Relaxed structures from a DFT study of these cases:
- an O vacancy with added N near the interface of amorphous HfO2 on amorphous In2O3
- an O vacancy near the interface of amorphous HfO2 on amorphous In2O3

They can include metastable forms and reference structures, such as a clean host or a free molecule. Learned potentials proposed many of the starting structures, and made any amorphous part.

A periodic cell (Hf40In52NO157, charge +3), relaxed in r2SCAN:
250
Lattice="11 0 0 0 11 0 0 0 26.2338" pbc="T T T"
O 10.899 9.498 0.02
Hf 7.732 8.164 0.214
Hf 5.57 5.494 0.308
O 9.535 7.157 0.27
O 5.856 9.482 0.256
O 10.984 4.591 0.455
O 3.892 6.47 0.546
In 9.842 0.237 0.624
O 1.086 0.831 0.574
In 1.812 5.708 0.6
O 7.74 0.889 0.747
O 2.732 3.69 0.996
O 2.818 9.673 1.126
In 5.738 0.35 1.386
In 0.785 2.899 1.398
In 4.349 8.301 1.437
O 3.796 1.281 1.594
O 6.513 7.234 1.667
O 8.687 9.353 1.669
O 9.931 1.989 1.883
In 10.737 8.334 1.898
In 7.943 2.841 2.018
O 5.587 4.615 2.083
O 1.523 7.259 2.109
In 2.151 0.146 2.455
O 6.108 2.023 2.651
In 4.205 3.074 2.692
O 1.04 4.761 2.919
O 8.218 4.654 3.148
O 0.225 10.181 3.088
O 5.625 10.145 3.22
O 1.391 1.944 3.295
In 7.481 9.133 3.31
In 6.419 5.965 3.445
O 4.298 7.456 3.424
In 10.157 5.324 3.573
O 10.014 7.435 3.724
In 2.383 6.425 3.799
In 10.321 1.401 3.901
O 8.281 1.916 4.059
O 3.527 4.494 4.187
In 6.364 0.912 4.534
O 7.132 7.562 4.532
O 2.719 10.518 4.497
O 4.353 1.97 4.655
In 1.599 3.584 4.654
O 10.445 3.414 4.779
In 4.275 9.016 4.87
O 7.904 10.367 4.929
In 0.835 9.558 5.034
In 8.247 3.614 5.325
O 2.281 8.018 5.322
O 6.376 4.995 5.389
O 1.327 5.561 5.599
In 8.962 7.507 5.619
O 10.752 0.445 5.692
O 9.221 5.474 5.678
In 4.796 3.669 5.825
In 3.222 0.844 6.104
O 6.708 2.391 6.18
O 5.146 10.679 6.174
O 1.882 2.559 6.463
O 10.396 8.854 6.476
In 9.031 10.538 6.618
O 4.654 7.884 6.69
In 10.776 4.868 6.942
In 2.628 6.686 7.017
In 6.05 6.292 7.072
O 7.614 7.808 7.205
O 4.198 5.146 7.288
In 0.358 1.536 7.51
O 4.244 2.291 7.531
O 9.742 3.026 7.455
O 1.901 10.86 7.556
In 6.021 1.229 7.751
In 5.83 9.232 7.895
O 7.466 10.702 8.036
O 1.524 4.976 8.186
O 10.127 6.417 8.262
O 10.163 0.019 8.408
In 2.928 3.564 8.497
In 0.342 9.171 8.539
O 7.319 5.008 8.552
O 1.733 7.644 8.648
O 4.725 10.825 8.968
In 8.32 7.004 9.071
In 8.703 3.39 9.244
O 6.055 7.495 9.157
O 1.493 2.14 9.375
In 2.671 0.289 9.503
O 6.648 2.242 9.523
In 0.632 6.026 9.732
O 9.546 8.73 9.768
In 5.974 4.236 9.943
In 8.721 10.747 9.982
O 10.264 4.403 10.124
O 4.012 4.294 10.2
O 1.282 10.009 10.363
O 9.293 1.794 10.646
O 6.815 9.968 10.641
In 5.601 0.668 10.76
O 3.446 7.865 10.799
In 0.288 2.872 11.061
O 3.627 1.025 11.242
In 6.184 8.058 11.162
O 7.97 6.949 11.288
N 4.198 7.022 11.274
O 7.426 4.196 11.414
O 1.548 4.717 11.468
O 0.476 7.164 11.493
In 9.612 8.215 11.878
In 1.716 8.816 11.943
In 3.456 5.106 12.123
O 8.957 10.242 12.125
In 8.149 2.47 12.374
O 6.596 1.096 12.491
O 0.989 1.821 12.754
O 9.948 3.942 12.949
In 3.105 2.046 12.951
In 8.108 5.431 13.019
In 0.283 5.567 13.023
O 4.479 3.59 13.098
O 5.777 8.736 13.091
O 0.154 9.064 13.364
In 7.136 10.271 13.363
O 9.567 6.863 13.528
O 3.079 9.034 13.45
In 10.176 10.842 13.718
O 9.265 1.665 13.994
O 3.989 6.063 14.087
O 7.234 3.475 14.168
O 1.522 4.112 14.213
O 6.721 5.983 14.478
O 3.693 0.962 14.574
Hf 0.132 2.724 14.591
Hf 4.505 8.115 14.705
O 8.797 9.401 14.72
Hf 5.415 4.298 14.831
O 0.831 6.519 14.825
In 2.253 10.434 14.814
O 0.54 0.604 15.115
O 6.941 0.393 15.187
Hf 10.48 8.008 15.256
Hf 2.454 5.532 15.574
Hf 7.976 2.246 15.67
O 9.674 3.658 15.702
O 6.21 8.431 15.681
O 1.233 8.899 15.753
O 3.594 3.857 15.89
O 3.901 9.754 16.019
Hf 4.947 0.646 16.221
O 5.918 2.633 16.244
O 9.212 6.53 16.266
O 3.396 7.219 16.293
Hf 7.152 6.859 16.42
O 9.207 0.844 16.573
O 0.932 2.501 16.554
Hf 8.102 10.102 16.581
O 5.717 5.367 16.663
O 10.036 9.299 16.95
Hf 9.377 4.761 17.346
Hf 0.15 0.834 17.43
O 1.793 5.083 17.395
Hf 2.32 8.552 17.414
O 8.037 3.23 17.533
O 6.252 10.737 17.493
O 3.667 1.182 17.612
Hf 2.591 3.143 17.671
O 7.724 8.379 17.713
O 1.526 10.427 17.906
Hf 6.249 4.026 18.03
O 0.717 7.491 18.096
O 7.634 5.649 18.241
O 4.414 3.465 18.55
O 10.64 4.483 18.786
O 8.509 10.363 18.813
O 1.518 1.715 18.928
Hf 10.036 8.631 18.91
O 10.104 1.584 19.037
O 3.214 9.074 19.2
Hf 6.578 9.677 19.155
Hf 2.951 0.172 19.413
Hf 1.24 5.849 19.388
O 5.834 7.858 19.406
O 2.152 3.917 19.647
O 3.167 6.315 19.563
O 9.04 7.24 19.89
O 4.986 10.746 19.92
O 6.138 4.494 20.086
Hf 0.255 2.958 20.156
Hf 7.143 6.426 20.246
O 10.537 9.965 20.291
Hf 8.957 0.616 20.435
Hf 4.111 3.681 20.541
Hf 4.042 7.691 20.547
O 7.223 1.813 20.592
O 0.475 7.491 20.592
O 3.678 1.72 20.785
O 7.216 10.248 21.057
O 0.31 4.946 21.178
O 1.957 10.761 21.213
O 9.601 2.503 21.342
O 8.456 5.145 21.271
O 5.486 6.668 21.538
Hf 5.654 0.79 21.56
Hf 7.477 3.501 21.838
Hf 0.876 9.122 21.774
Hf 9.906 6.551 21.852
O 1.112 2.491 21.993
O 3.219 4.742 21.981
O 7.819 7.592 22.001
O 5.393 2.864 22.15
O 2.776 8.069 22.059
O 9.329 0.146 22.38
O 10.027 8.542 22.647
O 4.271 10.932 22.73
Hf 2.494 1.081 22.835
Hf 8.066 9.573 22.894
Hf 1.337 4.463 23.03
O 6.487 4.795 23.194
O 0.665 6.483 23.193
Hf 10.249 1.797 23.296
Hf 6.518 6.81 23.409
O 6.797 0.335 23.503
O 8.231 2.785 23.515
Hf 4.463 4.409 23.617
O 6.184 8.842 23.641
O 0.828 0.598 23.808
O 3.016 2.835 23.815
O 1.175 9.042 23.847
O 9.223 6.29 23.895
O 10.777 3.67 24.017
O 4.596 6.437 24.012
Hf 2.645 7.314 24.036
O 2.516 5.236 24.51
Hf 5.046 10.309 24.539
Hf 10.49 7.882 24.698
O 8.605 9.031 24.808
O 3.155 0.44 24.869
O 3.547 8.921 24.922
O 9.375 1.125 25.022
Hf 7.45 1.783 25.102
In 9.423 4.766 25.342
O 6.921 6.561 25.442
O 5.003 3.883 25.506
O 5.505 1.135 25.58
O 1.289 7.361 25.619
Hf 1.811 10.097 25.578
In 3.566 2.251 25.877
O 7.861 3.605 26.19

A periodic cell (Hf40In52NO157, charge +2, net moment 1 μB), relaxed in r2SCAN:
250
Lattice="11 0 0 0 11 0 0 0 26.2338" pbc="T T T"
O 10.939 9.535 0.036
Hf 5.421 5.56 0.194
Hf 7.753 8.257 0.235
O 5.893 9.554 0.228
O 9.545 7.234 0.301
O 10.963 4.625 0.435
In 9.843 0.269 0.605
O 1.127 0.873 0.559
O 3.82 6.609 0.62
O 7.75 0.943 0.722
In 1.738 5.787 0.775
O 2.731 3.759 0.986
O 2.863 9.718 1.163
In 5.765 0.427 1.365
In 0.789 2.931 1.355
In 4.446 8.411 1.526
O 3.812 1.345 1.575
O 8.729 9.484 1.664
O 9.948 2.026 1.846
O 6.584 7.527 1.848
In 7.975 2.914 1.975
O 5.563 4.784 2.017
In 10.698 8.451 1.965
O 1.457 7.378 2.237
In 2.19 0.206 2.474
O 6.127 2.14 2.599
In 4.227 3.173 2.633
O 1.017 4.856 2.878
O 8.195 4.73 3.149
O 0.266 10.254 3.138
O 5.67 10.208 3.169
O 1.393 2.013 3.269
In 7.513 9.117 3.314
In 6.397 6.08 3.454
O 4.32 7.518 3.501
In 10.143 5.441 3.582
O 9.79 7.526 3.698
In 10.334 1.454 3.873
In 2.404 6.518 3.862
O 8.303 1.97 4.006
O 3.502 4.582 4.138
In 6.39 0.965 4.477
O 2.785 10.551 4.482
O 4.351 2.055 4.563
In 1.586 3.652 4.622
O 10.432 3.502 4.734
O 7.026 7.668 4.696
O 7.959 10.415 4.885
In 4.351 9.064 4.96
In 0.914 9.648 5.101
In 8.22 3.711 5.248
O 6.349 5.107 5.377
O 2.341 8.077 5.413
O 1.283 5.623 5.578
O 10.819 0.512 5.663
In 4.782 3.765 5.741
O 9.21 5.548 5.687
In 8.88 7.572 5.721
In 3.285 0.922 6.056
O 6.711 2.49 6.065
O 5.227 10.774 6.091
O 1.891 2.606 6.421
O 10.382 8.889 6.442
In 9.103 10.654 6.554
In 10.754 4.845 6.935
O 4.721 8.065 6.876
In 5.999 6.367 7.108
In 2.583 6.691 7.063
O 4.161 5.23 7.218
O 4.283 2.405 7.379
O 9.822 2.957 7.424
O 7.546 7.867 7.442
In 0.431 1.519 7.52
O 1.972 10.889 7.463
In 6.076 1.445 7.719
In 5.967 9.456 7.884
O 7.562 10.95 7.928
O 1.527 4.938 8.159
O 10.194 6.452 8.229
O 7.527 4.848 8.361
O 10.234 10.963 8.396
In 2.931 3.522 8.46
In 0.271 9.054 8.549
O 1.725 7.619 8.683
O 4.711 0.03 8.822
In 8.37 6.796 9.122
In 8.713 3.249 9.187
O 1.53 2.085 9.385
O 5.965 6.656 9.376
In 2.649 0.205 9.475
O 6.674 2.309 9.527
In 0.667 5.95 9.743
O 9.532 8.665 9.75
In 6.041 4.497 9.834
In 8.726 10.681 9.924
O 4.114 3.95 10.129
O 10.238 4.357 10.063
O 6.674 9.73 10.059
O 1.276 9.918 10.347
O 9.303 1.715 10.635
In 5.627 0.611 10.662
O 3.597 7.618 10.978
In 6.071 7.951 10.992
In 0.258 2.832 11.074
O 3.645 0.664 11.288
O 7.963 6.968 11.261
O 7.375 4.202 11.428
O 1.551 4.603 11.43
O 0.514 7.08 11.503
In 9.662 8.167 11.847
N 4.2 6.857 11.915
In 1.884 8.691 11.867
In 3.531 4.821 11.964
O 8.893 10.152 12.053
O 6.715 0.943 12.334
In 8.145 2.476 12.354
O 0.955 1.648 12.735
O 5.848 8.81 12.824
In 3.089 1.766 12.922
O 10.028 3.765 12.873
In 0.264 5.475 13.014
In 7.951 5.495 12.966
O 4.447 3.3 13.079
O 0.197 9.017 13.3
O 9.526 6.776 13.475
O 3.103 8.862 13.534
In 7.173 10.218 13.458
In 10.288 10.848 13.538
O 9.226 1.575 13.988
O 3.859 5.668 14.085
O 7.24 3.518 14.183
O 1.455 4.04 14.219
O 6.368 6.056 14.218
Hf 4.641 7.634 14.159
O 3.75 0.775 14.581
Hf 0.114 2.64 14.592
O 8.838 9.425 14.718
Hf 5.279 4.157 14.79
O 0.731 6.432 14.86
In 2.301 10.268 14.866
O 0.574 0.523 15.116
O 6.94 0.378 15.21
Hf 10.431 7.979 15.228
O 6.035 8.382 15.379
Hf 2.39 5.48 15.565
Hf 7.96 2.229 15.662
O 9.672 3.63 15.686
O 1.157 8.845 15.817
O 3.535 3.75 15.909
O 9.027 6.5 16.134
O 3.388 7.22 16.06
O 5.904 2.604 16.25
Hf 4.91 0.585 16.311
Hf 7.011 6.918 16.322
O 3.709 9.908 16.477
O 9.24 0.838 16.604
O 0.935 2.479 16.562
O 5.728 5.324 16.556
Hf 8.15 10.113 16.613
O 9.902 9.033 16.999
Hf 9.333 4.793 17.299
O 1.854 5.083 17.443
Hf 2.446 8.517 17.36
Hf 0.168 0.835 17.451
O 8.034 3.246 17.516
O 6.339 10.861 17.549
O 7.346 8.427 17.569
O 3.661 1.247 17.704
Hf 2.589 3.11 17.689
Hf 6.247 4.051 17.999
O 0.799 7.433 18.139
O 1.34 10.297 18.074
O 7.587 5.685 18.219
O 4.405 3.563 18.537
O 10.62 4.503 18.746
O 8.564 10.246 18.825
O 1.49 1.678 18.949
O 10.078 1.58 19.032
Hf 10.271 8.647 19.002
Hf 6.572 9.671 19.148
O 3.195 8.989 19.259
Hf 2.922 0.115 19.407
Hf 1.274 5.834 19.383
O 5.826 7.869 19.528
O 2.133 3.878 19.665
O 3.223 6.228 19.655
O 9.065 7.309 19.823
O 4.966 10.73 19.902
Hf 0.228 2.97 20.132
O 6.167 4.503 20.083
Hf 7.166 6.44 20.238
Hf 8.958 0.586 20.428
O 10.559 10.023 20.426
Hf 4.108 3.705 20.521
O 7.224 1.812 20.579
O 0.5 7.552 20.634
Hf 4.05 7.645 20.63
O 3.688 1.724 20.768
O 7.212 10.258 21.047
O 0.309 4.985 21.167
O 2.014 10.74 21.236
O 9.59 2.517 21.324
O 8.472 5.178 21.282
Hf 5.638 0.803 21.516
O 5.523 6.624 21.635
Hf 7.49 3.507 21.808
Hf 9.906 6.6 21.863
Hf 0.908 9.153 21.865
O 1.101 2.506 21.98
O 3.224 4.746 21.978
O 7.855 7.62 21.983
O 5.4 2.888 22.129
O 2.792 8.02 22.157
O 9.284 0.184 22.392
O 10.043 8.574 22.702
O 4.291 10.944 22.723
Hf 2.511 1.1 22.816
Hf 8.062 9.593 22.899
Hf 1.333 4.491 23.017
O 6.536 4.768 23.247
Hf 10.26 1.806 23.265
O 0.569 6.466 23.261
O 6.804 0.324 23.506
O 8.245 2.781 23.483
Hf 6.648 6.774 23.46
Hf 4.482 4.414 23.584
O 0.828 0.562 23.728
O 6.215 8.813 23.663
O 3.02 2.846 23.808
O 9.086 6.336 23.907
O 1.208 9.015 23.922
O 10.779 3.68 24.004
Hf 2.691 7.314 24.139
O 4.705 6.392 24.194
O 2.551 5.253 24.454
Hf 5.078 10.323 24.53
Hf 10.495 7.907 24.746
O 3.156 0.45 24.848
O 8.628 9.094 24.829
O 9.402 1.153 25.008
O 3.588 8.936 24.965
Hf 7.462 1.796 25.074
In 9.419 4.767 25.297
O 5.506 1.167 25.549
O 4.973 3.877 25.493
O 6.917 6.617 25.571
Hf 1.857 10.112 25.623
O 1.292 7.338 25.671
In 3.546 2.266 25.861
O 7.887 3.607 26.148

A periodic cell (Hf40In52NO157, charge -1), relaxed in r2SCAN:
250
Lattice="11 0 0 0 11 0 0 0 26.2338" pbc="T T T"
O 10.897 9.488 0.025
Hf 7.712 8.179 0.197
O 5.877 9.492 0.223
Hf 5.521 5.526 0.309
O 9.524 7.144 0.253
O 0.008 4.591 0.399
In 9.854 0.237 0.624
O 1.086 0.82 0.584
In 1.8 5.738 0.633
O 3.876 6.534 0.605
O 7.745 0.882 0.749
O 2.729 3.7 0.997
O 2.844 9.657 1.141
In 5.744 0.364 1.376
In 0.773 2.922 1.417
O 3.788 1.282 1.588
In 4.422 8.349 1.562
O 6.505 7.279 1.708
O 8.684 9.343 1.66
O 9.921 1.993 1.876
In 10.699 8.329 1.924
In 7.942 2.872 2.037
O 5.583 4.649 2.087
O 1.483 7.262 2.157
In 2.148 0.138 2.462
O 6.102 2.039 2.635
In 4.191 3.097 2.672
O 1.007 4.742 2.878
O 8.245 4.714 3.069
O 5.628 10.097 3.121
O 0.213 10.17 3.079
O 1.378 1.938 3.29
In 7.49 9.106 3.317
In 6.481 5.943 3.481
O 4.293 7.488 3.519
In 10.162 5.333 3.641
O 9.949 7.445 3.745
In 2.384 6.444 3.835
In 10.296 1.402 3.897
O 8.257 1.962 4.061
O 3.498 4.532 4.16
In 6.325 0.914 4.53
O 2.694 10.497 4.486
O 4.297 2.02 4.586
In 1.585 3.595 4.647
O 7.124 7.57 4.578
O 10.436 3.4 4.745
O 7.911 10.407 4.874
In 4.295 9.009 5.021
In 0.818 9.559 5.05
O 6.415 4.982 5.424
O 2.283 8.023 5.369
In 8.278 3.55 5.472
O 1.24 5.57 5.548
O 10.72 0.426 5.667
O 9.226 5.445 5.699
In 8.924 7.469 5.706
In 4.81 3.672 5.79
O 5.112 10.761 6.045
In 3.198 0.849 6.073
O 6.678 2.346 6.185
O 1.821 2.533 6.433
O 10.361 8.844 6.453
In 8.989 10.516 6.609
O 4.676 7.946 6.858
In 10.759 4.83 7.015
In 2.626 6.684 7.033
O 4.154 5.149 7.18
In 6.005 6.238 7.224
O 9.627 2.97 7.347
O 7.58 7.779 7.305
O 4.215 2.269 7.42
In 0.333 1.502 7.509
O 1.871 10.826 7.542
In 5.974 1.219 7.79
O 7.42 10.677 8.011
O 1.586 4.968 8.103
O 10.139 6.416 8.262
In 5.867 9.122 8.31
O 10.123 0.011 8.368
In 2.952 3.516 8.478
In 0.363 9.182 8.547
O 7.318 4.94 8.574
O 1.716 7.637 8.621
O 4.657 10.834 8.933
In 8.322 6.941 9.116
In 8.674 3.264 9.247
O 1.512 2.074 9.338
O 5.979 7.228 9.275
In 2.642 0.252 9.548
O 6.626 2.173 9.579
In 0.704 5.971 9.698
O 9.59 8.752 9.688
O 10.454 4.213 9.792
In 8.625 10.662 9.959
O 4.093 4.101 10.065
In 6.095 4.38 10.261
O 6.646 9.707 10.442
O 1.334 9.909 10.421
O 9.37 1.621 10.627
In 5.595 0.545 10.792
In 0.315 2.83 11.048
O 7.971 4.032 11.176
O 8.081 7.096 11.199
O 3.631 0.931 11.309
O 3.634 7.335 11.28
O 1.653 4.629 11.412
O 0.557 7.083 11.431
In 5.813 7.652 11.376
In 3.638 5.288 11.784
In 9.783 8.209 11.776
In 2.069 8.559 11.833
N 5.835 5.56 12.114
O 8.953 10.157 12.099
O 6.729 0.925 12.432
In 8.231 2.373 12.364
O 0.955 1.599 12.715
In 8.056 5.567 12.672
O 10.178 3.716 12.824
In 3.073 2.037 12.99
In 0.395 5.435 12.96
O 4.244 3.652 13.097
O 5.769 8.74 13.197
O 0.226 9.05 13.246
In 10.504 10.987 13.257
O 9.695 6.746 13.392
In 7.251 10.14 13.444
O 3.067 9.125 13.559
O 9.261 1.537 13.986
O 7.183 3.45 14.033
Hf 5.56 4.75 14.217
O 4.007 6.195 14.198
O 1.509 3.985 14.261
O 7.141 6.171 14.45
O 3.655 0.948 14.634
Hf 0.081 2.662 14.623
O 0.955 6.494 14.677
Hf 4.436 8.176 14.784
O 8.776 9.214 14.851
In 2.186 10.431 14.894
Hf 10.512 7.917 15.037
O 0.466 0.556 15.104
O 6.93 0.367 15.182
Hf 7.897 2.279 15.617
O 9.631 3.703 15.607
Hf 2.506 5.467 15.573
O 6.113 8.402 15.843
O 1.126 8.832 15.781
O 3.488 3.788 15.992
O 3.794 9.744 16.141
Hf 4.924 0.676 16.244
O 5.799 5.345 16.335
O 9.39 6.593 16.3
Hf 7.25 6.904 16.328
O 5.954 2.467 16.42
O 3.34 7.193 16.399
O 9.114 0.985 16.603
O 0.82 2.453 16.611
Hf 8.142 10.184 16.592
O 10.142 9.748 17.147
Hf 9.4 4.774 17.29
O 1.676 5.104 17.392
Hf 2.274 8.545 17.429
Hf 0.049 0.73 17.454
O 8.013 3.329 17.461
O 6.205 10.644 17.465
Hf 2.519 3.128 17.638
O 3.665 1.216 17.676
O 7.941 8.415 17.731
Hf 6.142 4.062 17.802
O 1.618 10.465 17.851
O 7.577 5.701 18.128
O 0.646 7.534 18.187
O 4.345 3.574 18.527
O 10.568 4.46 18.824
Hf 9.937 8.633 18.837
O 8.376 10.46 18.87
O 1.455 1.658 18.991
O 10.05 1.559 19.074
Hf 6.529 9.68 19.148
O 3.161 9.033 19.259
Hf 2.913 0.172 19.384
Hf 1.185 5.831 19.387
O 5.833 7.829 19.378
O 3.14 6.25 19.607
O 2.091 3.901 19.656
O 9.068 7.141 19.882
O 4.952 10.752 19.906
O 6.151 4.475 20.004
Hf 0.221 2.933 20.148
Hf 7.142 6.37 20.156
O 10.48 9.902 20.274
Hf 8.904 0.623 20.459
Hf 4.09 3.718 20.5
Hf 4.03 7.644 20.543
O 7.19 1.803 20.627
O 0.509 7.425 20.693
O 3.673 1.741 20.769
O 7.134 10.246 21.1
O 0.27 4.927 21.213
O 1.93 10.758 21.235
O 8.402 5.149 21.312
O 9.563 2.51 21.361
Hf 5.596 0.802 21.531
O 5.502 6.614 21.523
Hf 7.441 3.495 21.835
Hf 9.879 6.547 21.844
Hf 0.853 9.104 21.756
O 1.077 2.478 22.017
O 3.187 4.731 21.994
O 7.81 7.621 21.971
O 5.363 2.892 22.138
O 2.795 8.041 22.076
O 9.317 0.131 22.393
O 10.019 8.536 22.659
O 4.258 10.941 22.739
Hf 2.459 1.067 22.842
Hf 8.039 9.563 22.887
Hf 1.306 4.46 23.039
O 6.478 4.763 23.247
Hf 10.23 1.797 23.292
O 0.606 6.455 23.272
Hf 6.552 6.778 23.376
O 6.79 0.31 23.55
O 8.2 2.756 23.509
Hf 4.444 4.402 23.614
O 6.178 8.808 23.656
O 0.806 0.599 23.827
O 2.999 2.821 23.832
O 1.174 9.033 23.838
O 9.136 6.302 23.889
O 10.736 3.67 24.017
O 4.607 6.427 24.019
Hf 2.654 7.308 24.039
O 2.51 5.238 24.515
Hf 5.052 10.302 24.54
Hf 10.486 7.877 24.694
O 8.607 9.039 24.811
O 3.141 0.416 24.881
O 3.553 8.913 24.906
O 9.376 1.128 25.031
Hf 7.447 1.77 25.108
In 9.4 4.788 25.346
O 4.964 3.904 25.525
O 6.892 6.57 25.46
O 5.489 1.151 25.583
O 1.309 7.399 25.641
Hf 1.823 10.051 25.599
In 3.543 2.24 25.879
O 7.865 3.594 26.187

A periodic cell (Hf40In52NO157, charge +1), relaxed in r2SCAN:
250
Lattice="11 0 0 0 11 0 0 0 26.2338" pbc="T T T"
O 10.875 9.492 0.005
Hf 7.715 8.128 0.225
Hf 5.62 5.458 0.328
O 9.527 7.15 0.275
O 5.818 9.452 0.28
O 10.975 4.574 0.422
O 3.915 6.413 0.499
In 9.818 0.225 0.649
O 1.048 0.836 0.563
In 1.818 5.675 0.55
O 7.715 0.876 0.753
O 2.711 3.672 0.988
O 2.771 9.69 1.103
In 5.711 0.33 1.403
In 0.75 2.9 1.403
In 4.255 8.265 1.368
O 3.772 1.274 1.599
O 6.524 7.128 1.613
O 8.664 9.345 1.665
O 9.891 1.983 1.907
In 10.754 8.308 1.875
O 1.565 7.244 2.044
In 7.911 2.855 2.051
O 5.588 4.578 2.104
In 2.112 0.152 2.45
O 6.091 1.998 2.658
In 4.189 3.062 2.705
O 1.014 4.753 2.896
O 0.204 10.164 3.049
O 8.221 4.685 3.11
O 1.354 1.95 3.279
In 7.488 9.218 3.334
O 5.609 10.174 3.26
In 6.439 5.96 3.447
O 4.28 7.482 3.363
In 10.146 5.318 3.594
O 10.099 7.436 3.727
In 2.363 6.425 3.771
In 10.284 1.444 3.94
O 8.244 1.983 4.103
O 3.506 4.518 4.168
O 7.206 7.576 4.453
O 2.677 10.557 4.505
In 6.326 0.956 4.589
In 1.589 3.591 4.645
O 4.329 2.009 4.669
O 10.435 3.432 4.794
In 4.225 9.049 4.809
In 0.787 9.566 5.012
O 7.884 10.437 4.957
O 2.238 8.029 5.255
In 8.237 3.632 5.435
O 6.363 5.043 5.403
O 1.299 5.567 5.572
In 8.99 7.516 5.601
O 10.725 0.449 5.697
O 9.223 5.487 5.668
In 4.767 3.723 5.841
In 3.193 0.871 6.148
O 6.663 2.429 6.214
O 5.094 10.723 6.184
O 1.819 2.512 6.399
O 10.379 8.877 6.468
O 4.611 7.93 6.59
In 9.01 10.539 6.662
In 10.779 4.851 6.955
In 2.603 6.716 6.979
In 5.998 6.37 7.114
O 7.579 7.927 7.114
O 4.174 5.213 7.268
In 0.347 1.574 7.547
O 4.193 2.36 7.522
O 9.658 3.049 7.452
O 1.9 10.883 7.648
In 5.722 9.367 7.823
In 6.014 1.397 7.883
O 1.577 4.966 8.149
O 7.427 10.78 8.075
O 10.143 6.434 8.197
O 10.159 0.047 8.414
O 7.321 5.175 8.511
O 1.721 7.671 8.601
In 0.434 9.275 8.581
In 3.06 3.676 8.663
In 8.336 7.159 8.909
O 5.913 7.724 9.083
O 4.731 10.969 9.053
In 8.675 3.434 9.327
O 1.55 2.186 9.374
In 2.694 0.367 9.625
O 6.659 2.41 9.591
In 0.652 6.039 9.665
O 9.588 8.782 9.727
O 10.402 4.352 10.014
In 8.644 10.751 9.977
O 4.2 4.406 10.245
In 6.18 4.798 10.233
O 1.417 9.954 10.461
O 9.373 1.73 10.627
In 5.62 0.91 10.867
O 6.699 10.054 10.857
O 8.023 6.99 10.97
In 0.345 2.849 11.069
In 5.557 8.244 11.131
O 3.634 1.26 11.323
O 7.845 4.141 11.334
O 3.622 7.352 11.337
O 0.468 7.095 11.444
O 1.668 4.653 11.509
N 6.697 6.505 11.547
In 9.653 8.191 11.819
In 1.979 8.552 11.884
In 3.562 5.381 12.029
O 9.029 10.228 12.062
In 8.322 2.474 12.392
O 6.7 1.208 12.571
O 0.954 1.586 12.738
O 10.208 3.689 12.899
In 0.251 5.481 12.937
In 3.058 2.292 13.058
O 4.533 3.772 13.1
In 7.842 5.513 13.077
O 5.728 8.863 13.21
O 0.172 8.986 13.285
In 7.214 10.288 13.271
In 10.505 10.956 13.316
O 9.489 6.757 13.401
O 3.075 9.056 13.559
O 9.283 1.547 14.018
O 3.938 6.108 14.121
O 7.291 3.629 14.179
O 1.64 3.921 14.188
O 3.661 1.051 14.599
Hf 0.144 2.644 14.6
O 6.58 6.093 14.655
O 0.751 6.419 14.75
Hf 4.55 8.127 14.719
O 8.758 9.322 14.687
In 2.262 10.457 14.828
Hf 5.376 4.351 14.886
O 0.502 0.54 15.125
O 6.919 0.391 15.173
Hf 10.441 8.053 15.151
Hf 2.414 5.54 15.539
Hf 7.965 2.23 15.612
O 9.717 3.647 15.653
O 1.205 8.843 15.714
O 3.591 3.891 15.927
O 6.194 8.481 15.863
O 3.881 9.776 16.057
Hf 4.939 0.636 16.196
O 5.916 2.645 16.212
O 9.176 6.541 16.241
O 3.347 7.197 16.326
Hf 7.114 6.872 16.522
Hf 8.09 10.096 16.505
O 9.149 0.865 16.595
O 0.924 2.446 16.584
O 5.675 5.371 16.794
O 10.053 9.386 16.908
Hf 9.4 4.761 17.286
Hf 0.1 0.783 17.41
O 1.731 5.067 17.369
Hf 2.265 8.531 17.391
O 8.05 3.25 17.46
O 6.256 10.752 17.496
O 3.672 1.184 17.62
Hf 2.575 3.136 17.664
O 7.851 8.394 17.782
O 1.528 10.429 17.868
Hf 6.263 3.992 18.05
O 0.652 7.493 18.113
O 7.669 5.621 18.278
O 4.413 3.437 18.56
O 10.61 4.465 18.783
Hf 9.927 8.637 18.832
O 8.491 10.403 18.819
O 1.505 1.691 18.946
O 10.09 1.571 19.045
Hf 6.578 9.688 19.135
O 3.18 9.064 19.182
O 5.844 7.843 19.348
Hf 2.934 0.164 19.378
Hf 1.205 5.841 19.374
O 3.137 6.307 19.548
O 2.138 3.909 19.635
O 9.054 7.216 19.916
O 4.968 10.717 19.928
Hf 0.24 2.94 20.14
O 6.135 4.471 20.106
Hf 7.148 6.413 20.238
O 10.509 9.919 20.256
Hf 8.949 0.606 20.438
Hf 4.099 3.661 20.535
Hf 4.029 7.692 20.499
O 7.208 1.803 20.595
O 0.503 7.435 20.631
O 3.671 1.702 20.788
O 7.2 10.239 21.063
O 0.291 4.915 21.179
O 1.936 10.753 21.204
O 8.443 5.131 21.288
O 9.587 2.489 21.353
O 5.477 6.677 21.498
Hf 5.638 0.773 21.555
Hf 0.856 9.101 21.733
Hf 7.459 3.491 21.843
Hf 9.909 6.53 21.842
O 1.097 2.468 21.988
O 3.203 4.723 21.975
O 7.804 7.585 22.008
O 2.788 8.075 22.035
O 5.379 2.845 22.16
O 9.33 0.122 22.386
O 10.018 8.523 22.639
O 4.26 10.922 22.735
Hf 2.479 1.064 22.82
Hf 8.056 9.555 22.893
Hf 1.328 4.441 23.018
O 6.459 4.795 23.182
O 0.677 6.463 23.184
Hf 10.234 1.781 23.301
Hf 6.468 6.816 23.381
O 6.788 0.329 23.517
O 8.216 2.786 23.532
Hf 4.444 4.397 23.617
O 6.159 8.844 23.636
O 0.819 0.592 23.824
O 2.997 2.821 23.808
O 1.161 9.035 23.82
O 9.249 6.269 23.899
O 4.551 6.44 23.948
O 10.769 3.65 24.01
Hf 2.621 7.308 24.001
O 2.503 5.22 24.509
Hf 5.026 10.3 24.545
Hf 10.476 7.867 24.686
O 8.581 9.001 24.802
O 3.142 0.436 24.864
O 3.522 8.909 24.924
O 9.359 1.119 25.036
Hf 7.43 1.768 25.113
In 9.402 4.736 25.327
O 6.907 6.55 25.396
O 4.998 3.865 25.498
Hf 1.772 10.107 25.547
O 5.487 1.113 25.594
O 1.274 7.351 25.601
In 3.551 2.243 25.877
O 7.822 3.611 26.202
